Relaxed structures: amorphous Al41Ti26Hf23Mg10 oxide

A learned potential made each cell by melting and quenching, and DFT then relaxed it at 0 K.

A cell of the glass, with its volume free (Al16Hf8Mg4O64Ti10), relaxed in r2SCAN+rVV10:
102
Lattice="10.4594 0 0 0 10.4594 0 0 0 10.4594" pbc="T T T"
O 2.816 3.033 0.144
O 0.058 4.346 0.139
O 1.578 0.715 0.206
Al 3.497 1.353 0.154
Al 4.168 4.225 0.152
O 9.206 8.811 0.423
O 5.276 2.368 0.517
O 9.217 1.311 0.715
Hf 7.883 7.134 0.873
Al 5.628 9.505 1.049
Mg 9.064 3.234 1.078
O 6.834 0.272 1.527
O 4.652 5.231 1.541
Al 0.384 5.139 1.645
Hf 0.461 7.958 1.691
Ti 8.773 10.04 1.712
Hf 3.551 7.163 1.756
O 2.301 8.846 1.775
Al 1.766 0.139 1.927
O 3.5 0.92 1.946
O 7.317 3.59 1.928
O 1.718 6.224 1.884
O 9.564 6.35 1.899
O 5.036 8.479 2.306
O 0.067 9.97 2.307
O 6.894 6.352 2.371
Hf 6.331 1.924 2.507
Al 6.152 4.805 2.493
O 10.326 3.75 2.589
O 7.956 8.704 2.611
O 4.924 3.272 3.08
O 1.544 1.372 3.3
O 2.635 3.66 3.371
Ti 3.542 1.942 3.495
Mg 6.388 7.833 3.617
O 3.677 6.541 3.679
O 0.376 7.702 3.728
Al 0.958 3.226 3.826
O 5.185 1.062 4.106
Ti 3.957 4.881 4.076
O 7.565 1.924 4.18
O 5.861 5.074 4.34
Mg 9.658 6.197 4.339
O 8.551 4.574 4.846
O 0.902 4.759 4.859
O 2.381 9.638 4.855
O 10.432 2.245 5.012
Al 8.785 2.86 5.058
Ti 1.219 0.719 5.178
O 7.644 7.099 5.183
O 2.807 1.887 5.251
Al 0.946 8.29 5.254
O 5.315 8.286 5.4
Al 7.168 5.411 5.47
Hf 6.332 1.328 5.845
O 0.029 9.793 5.777
O 3.529 5.001 5.859
O 2.466 7.423 5.933
Ti 3.749 8.909 5.988
O 7.351 10.055 5.995
Ti 1.66 5.724 6.124
O 0.043 6.849 6.108
Ti 7.116 8.394 6.474
O 4.599 0.237 6.58
O 5.07 2.799 6.604
O 8.128 2.409 6.66
O 1.61 0.796 7.077
Ti 3.317 1.941 7.061
O 6.585 5.206 7.156
Ti 4.736 4.699 7.393
Al 0.391 9.996 7.529
O 2.699 3.503 7.663
O 8.529 8.151 7.701
O 9.157 4.889 7.769
O 0.995 8.429 7.925
O 3.514 8.92 7.9
Al 9.008 3.13 8.034
O 1.361 5.696 7.998
O 4.393 6.373 8.053
O 6.031 8.63 8.055
Hf 10.044 6.89 8.267
Ti 4.815 10.215 8.502
O 6.452 0.874 8.609
O 9.704 0.05 8.72
O 3.713 1.302 8.769
O 0.047 2.534 8.791
Al 7.639 5.199 8.823
Hf 2.549 7.285 8.928
O 5.07 3.871 9.038
Mg 7.919 9.63 9.023
O 7.72 3.391 9.314
Hf 1.556 4.001 9.344
Al 5.515 7.352 9.279
Al 6.171 2.462 9.436
O 8.803 6.298 9.729
Al 10.455 1.107 9.919
O 6.462 6.024 9.898
O 2.911 5.4 9.961
O 0.878 7.322 10.093
O 4.061 7.688 10.267
O 6.639 8.547 10.401
O 4.521 10.255 10.363

A cell of the glass, with its volume free (Al16Hf9Mg3O65Ti10), relaxed in r2SCAN+rVV10:
103
Lattice="10.5018 0 0 0 10.5018 0 0 0 10.5018" pbc="T T T"
Ti 3.755 1.752 0.06
O 10.291 5.139 0.277
O 7.616 9.577 0.365
Ti 4.531 9.212 0.474
Hf 9.295 3.289 0.636
O 8.287 7.228 0.743
O 2.815 8.145 0.744
Hf 6.875 1.035 0.763
O 5.294 2.341 0.982
O 2.655 2.837 1.018
O 3.254 5.746 0.973
O 3.411 0.116 1.062
O 5.546 7.946 1.345
Al 9.724 6.359 1.398
O 6.123 5.152 1.601
O 0.671 10.194 1.643
O 0.477 7.499 1.834
O 7.632 2.662 1.899
Al 2.973 4.296 1.98
Ti 7.582 8.611 1.981
Mg 1.46 1.452 2.144
O 10.488 2.718 2.066
Al 2.208 6.839 2.1
O 6.45 10.346 2.404
Ti 6.161 3.594 2.531
Al 5.572 6.583 2.478
O 9.127 5.271 2.645
O 1.695 5.207 2.769
O 8.98 9.119 2.892
O 4.248 3.572 3.018
Al 0.365 9.028 2.967
O 7.002 7.227 3.304
O 4.227 6.214 3.418
Mg 0.253 4.105 3.46
O 2.188 7.867 3.614
O 2.089 2.45 3.813
O 1.519 10.384 3.96
Ti 5.926 0.216 4.114
O 6.636 4.547 4.096
O 6.122 2.06 4.249
O 4.049 0.634 4.264
O 4.983 8.903 4.264
Hf 8.269 5.843 4.391
Ti 3.073 9.363 4.41
Ti 3.741 2.473 4.496
O 10.499 8.266 4.618
O 10.356 5.652 4.938
Al 4.269 5.526 5.006
Al 1.176 6.903 5.026
O 9.643 0.374 5.116
O 10.471 3.08 5.162
O 7.173 9.878 5.155
Hf 0.861 1.381 5.312
Ti 9.086 9.208 5.391
O 2.619 5.828 5.49
Ti 6.198 8.149 5.521
O 4.577 3.834 5.642
O 7.988 7.501 5.61
O 8.364 4.372 5.77
O 5.507 6.453 5.949
Hf 6.64 3.266 5.965
O 2.833 8.977 6.063
O 2.743 1.939 6.268
Al 10.162 4.435 6.284
O 0.986 7.042 6.834
O 5.758 1.539 6.963
O 5.538 8.862 7.068
O 1.314 4.235 7.212
Al 2.247 5.836 7.249
O 9.569 9.094 7.163
O 0.462 1.251 7.341
Al 4.062 1.659 7.378
O 8.137 2.548 7.526
O 6.427 4.601 7.552
O 3.751 6.796 7.724
Al 3.616 8.771 7.704
O 3.997 0.022 7.918
O 9.534 5.012 7.907
Al 5.618 6.216 7.852
Al 0.461 8.307 7.901
Al 5.841 10.445 8.025
Al 8.011 4.18 8.282
O 7.583 10.231 8.32
Hf 9.19 1.042 8.429
Hf 1.551 2.567 8.383
O 1.99 8.775 8.617
O 7.042 7.119 8.676
O 3.635 2.639 8.796
O 1.899 5.792 9.079
Al 0.104 5.679 9.152
O 10.102 7.375 9.173
Hf 8.364 8.496 9.288
O 10.393 2.781 9.411
O 4.419 8.409 9.395
O 10.114 9.916 9.473
O 5.015 5.774 9.553
O 1.968 1.031 9.759
Ti 3.466 6.648 9.829
O 5.441 0.28 9.945
O 7.851 4.324 9.997
O 8.456 1.578 10.238
Mg 6.813 5.902 10.404
Hf 1.437 9.759 10.396

A cell of the glass, with its volume free (Al16Hf8Mg4O64Ti10), relaxed in r2SCAN+rVV10:
102
Lattice="10.3759 0 0 0 10.3759 0 0 0 10.3759" pbc="T T T"
O 7.87 6.535 0.101
Al 5.404 4.316 0.366
Ti 0.956 1.392 0.455
O 9.225 3.994 0.451
O 5.326 6.089 0.547
O 7.218 1.485 0.578
O 1.657 6.17 0.598
O 3.604 8.463 0.578
O 10.036 10.319 0.756
O 2.467 0.376 0.856
Ti 5.339 7.82 0.969
Ti 2.407 4.438 1.106
O 5.252 10.274 1.128
O 5.39 3.114 1.609
Al 8.19 6.688 1.832
O 0.378 2.126 2.038
O 9.737 7.509 2.023
Ti 6.043 1.359 2.091
Al 9.589 3.76 2.147
Al 10.322 9.217 2.14
Al 1.012 6.759 2.258
O 6.935 7.844 2.268
O 1.603 8.549 2.265
O 2.78 2.999 2.439
O 0.631 4.855 2.415
Hf 3.377 9.645 2.352
O 8.306 5.139 2.729
O 3.53 5.286 2.712
O 4.524 8.045 2.992
O 7.174 0.298 3.116
O 4.463 1.097 3.142
O 8.6 2.674 3.217
Ti 4.428 3.629 3.229
Al 1.655 1.904 3.266
O 5.792 5.022 3.464
O 9.816 10.106 3.51
O 2.22 0.314 3.806
Al 4.671 6.4 3.825
Al 8.648 0.944 3.861
O 6.147 2.604 3.903
Ti 7.385 4.068 4.073
O 1.274 6.742 4.102
Hf 6.604 8.882 4.067
Mg 0.959 4.672 4.299
O 0.994 2.695 4.612
O 6.004 7.153 4.953
O 5.212 9.939 5.013
Ti 4.971 1.43 5.079
O 3.949 3.194 5.069
O 9.442 4.294 5.228
O 3.706 6.007 5.291
O 7.912 9.453 5.416
Al 2.263 10.229 5.511
O 8.696 1.461 5.577
Al 9.991 2.636 5.663
Ti 2.123 6.997 5.682
O 6.865 4.524 5.79
O 2.991 8.631 5.795
O 1.451 5.037 6.14
O 8.548 6.924 6.142
Mg 9.694 8.723 6.084
Al 6.897 6.278 6.176
O 6.251 1.646 6.344
O 0.744 10.154 6.269
O 3.503 0.856 6.363
Hf 3.362 4.437 6.663
Al 7.706 0.347 6.809
Hf 9.839 5.516 6.842
Mg 4.651 9.281 6.818
O 0.683 7.297 6.856
O 0.23 2.282 7.225
O 6.502 9.569 7.643
O 5.044 4.498 7.685
Al 0.287 0.535 7.798
Hf 6.585 3.221 7.773
O 8.38 4.304 7.808
O 6.461 6.747 7.799
O 9.144 9.825 7.814
O 2.645 3.021 7.88
O 3.006 6.299 7.992
Al 3.417 1.398 8.112
O 7.58 1.384 8.445
Al 0.989 3.114 8.622
O 0.435 4.788 8.578
O 9.411 6.725 8.679
Hf 7.753 8.022 8.716
O 4.016 9.976 8.658
O 1.836 0.728 8.81
O 5.031 1.901 8.776
Mg 4.843 6.231 8.814
Hf 1.281 6.729 8.997
O 10.089 1.728 9.415
O 1.326 8.604 9.359
Hf 5.893 0.137 9.457
Ti 8.528 5.003 9.591
O 6.759 4.112 9.667
O 5.801 8.273 9.661
Al 2.676 9.581 9.792
Ti 8.598 0.76 10.044
O 7.759 9.531 10.071
O 3.709 4.394 10.289
O 1.522 3.14 10.366

A cell of the glass, with its volume free (Al14Hf9Mg4O61Ti9), relaxed in r2SCAN+rVV10:
97
Lattice="10.2807 0 0 0 10.2807 0 0 0 10.2807" pbc="T T T"
O 4.847 6.378 0.249
O 7.022 1.657 0.37
O 9.815 6.8 0.416
O 3.461 8.955 0.417
Hf 6.651 5.33 0.533
O 9.957 2.15 0.693
Al 2.209 3.509 0.679
O 8.453 4.286 0.694
Ti 10.032 0.329 0.985
Al 3.24 6.386 1.154
O 4.787 1.335 1.346
O 5.725 3.763 1.411
Mg 8.273 7.783 1.418
O 8.428 9.722 1.363
O 3.154 4.648 1.625
O 5.569 9.119 1.701
Al 3.944 10.064 1.68
O 2.337 2.214 1.866
Al 0.239 6.445 2.007
Hf 6.775 0.568 2.189
O 6.838 6.658 2.185
O 1.865 6.987 2.268
Hf 9.175 3.312 2.378
O 0.666 0.111 2.623
Hf 4.263 3.1 2.613
O 4.203 7.043 2.61
O 0.191 4.834 2.679
O 8.426 1.481 2.933
O 9.575 7.625 2.879
O 3.243 0.038 3.298
Ti 5.813 7.679 3.318
Al 1.81 1.572 3.459
Al 0.174 8.95 3.503
O 5.69 1.801 3.644
O 7.914 4.249 3.624
Al 2.84 7.142 3.794
O 6.717 9.34 3.814
O 0.206 2.424 3.861
O 5.107 4.601 3.953
O 2.958 2.992 4.19
Mg 0.826 4.793 4.513
O 1.539 8.37 4.502
Al 9.344 1.191 4.634
Ti 6.83 5.039 4.749
O 2.544 5.711 4.782
O 6.76 6.894 4.769
O 4.175 7.977 4.823
O 9.509 9.596 4.846
O 7.674 1.068 5.215
O 1.822 1.01 5.253
Hf 3.07 9.741 5.263
Ti 5.992 1.66 5.438
Hf 3.798 4.351 5.496
O 10.146 6.216 5.68
Hf 7.469 9.218 5.745
O 4.614 0.519 6.013
O 5.729 3.351 6.02
O 0.525 3.871 6.202
Hf 0.363 8.002 6.335
O 9.915 1.43 6.402
Al 1.291 2.334 6.414
O 7.789 4.849 6.371
O 4.752 5.719 6.731
Al 4.376 7.431 6.669
O 5.797 8.538 6.691
O 3.053 2.971 6.84
Al 9.512 4.942 6.752
O 2.682 8.137 6.822
O 8.692 8.218 6.94
O 6.886 0.379 7.233
Mg 6.215 4.589 7.501
O 0.908 9.689 7.455
Ti 5.187 9.917 7.91
Ti 10.215 0.776 8.08
O 3.326 0.107 8.29
O 1.371 1.94 8.275
O 0.508 7.388 8.303
Ti 3.377 1.973 8.354
O 9.568 5.038 8.505
O 4.394 8.103 8.542
O 5.28 1.697 8.602
O 8.755 2.323 8.632
Mg 8.814 7.967 8.903
Ti 7.466 1.023 8.966
Hf 2.238 8.607 8.968
O 8.837 10.073 9.049
O 6.19 4.095 9.288
O 6.161 9.706 9.445
Al 0.603 5.992 9.466
Al 9.523 3.589 9.683
O 3.544 2.986 9.866
O 2.237 6.69 9.914
O 7.181 7.288 9.941
O 0.897 4.287 10.131
O 0.902 9.876 10.088
Al 5.459 2.65 10.224
Ti 5.355 8.127 10.19

A cell of the glass, with its volume free (Al16Hf8Mg3O63Ti10), relaxed in r2SCAN+rVV10:
100
Lattice="10.3388 0 0 0 10.3388 0 0 0 10.3388" pbc="T T T"
O 4.307 5.878 0.069
Al 3.651 0.051 0.241
O 6.402 7.631 0.283
O 9.222 7.136 0.369
O 9.515 4.273 0.505
Ti 0.218 5.79 0.96
O 7.724 2.771 1.091
Al 3.201 4.62 1.084
O 9.875 0.935 1.19
O 4.295 8.133 1.443
Hf 9.951 8.91 1.396
O 4.456 3.476 1.483
O 8.012 9.726 1.46
O 1.493 4.417 1.58
Ti 0.674 2.647 1.674
Hf 5.443 6.319 1.675
Hf 6.026 9.423 1.768
O 3.729 0.585 1.874
O 1.469 9.508 1.922
O 6.292 1.13 2.052
Ti 8.212 1.165 2.151
O 0.815 7.135 2.191
Al 4.753 1.994 2.312
Ti 8.236 4.11 2.306
O 6.531 4.978 2.642
O 9.232 5.616 2.635
Mg 2.673 7.963 2.556
O 3.57 5.827 2.668
O 1.775 1.978 2.806
O 6.513 7.607 2.815
O 9.487 2.812 2.899
Al 2.129 0.261 3.131
O 9.205 8.416 3.37
Ti 10.078 6.751 3.919
O 6.008 9.792 3.861
O 8.553 0.738 3.973
O 4.464 1.944 4.042
O 3.171 9.43 4.025
O 7.621 3.57 4.161
Al 6.395 4.781 4.387
Al 3.046 5.347 4.352
O 1.219 5.698 4.384
O 0.784 0.153 4.462
Ti 6.817 8.242 4.54
Al 8.7 2.336 4.836
Al 9.56 9.519 4.888
O 4.746 4.622 4.977
O 0.365 8.029 5.198
Hf 4.534 10.306 5.192
O 6.725 6.302 5.276
O 2.465 3.939 5.359
O 3.248 6.838 5.382
O 0.074 2.649 5.465
O 9.277 5.647 5.511
Ti 3.991 2.841 5.661
O 8.066 8.779 5.71
O 2.815 1.273 5.78
O 5.445 8.433 5.805
Ti 0.963 1.111 6.013
Hf 0.613 4.525 6.113
Al 1.747 7.51 6.118
O 5.493 1.641 6.173
O 8.034 2.386 6.44
O 9.709 0.175 6.511
Hf 4.908 6.549 6.587
Ti 8.022 5.72 6.962
O 1.199 6.218 7.236
O 1.963 8.783 7.254
O 4.346 10.144 7.293
Al 8.434 1.049 7.403
O 6.228 5.097 7.4
Mg 6.8 8.743 7.442
O 4.057 2.953 7.618
O 3.685 5.568 7.828
O 6.964 0.247 7.929
O 1.345 3.718 7.862
O 1.424 0.97 8.048
Ti 5.353 1.298 7.979
O 8.942 4.598 7.977
O 7.96 7.183 8.098
Al 2.794 10.07 8.097
O 5.239 7.671 8.228
Al 2.086 5.219 8.544
Al 2.358 2.51 8.825
O 9.115 1.681 8.938
Mg 1.178 8.003 8.935
O 6.247 2.736 9.031
Hf 5.03 4.43 8.986
O 3.59 1.193 9.246
Hf 8.136 3.412 9.508
O 2.987 8.996 9.61
Al 0.161 0.836 9.675
O 3.001 4.004 9.693
Al 7.72 6.779 9.83
O 0.099 9.407 9.767
O 1.356 6.227 9.861
Al 4.711 8.112 9.856
O 6.953 5.152 10.032
O 5.304 9.855 10.216
O 1.303 2.073 10.286
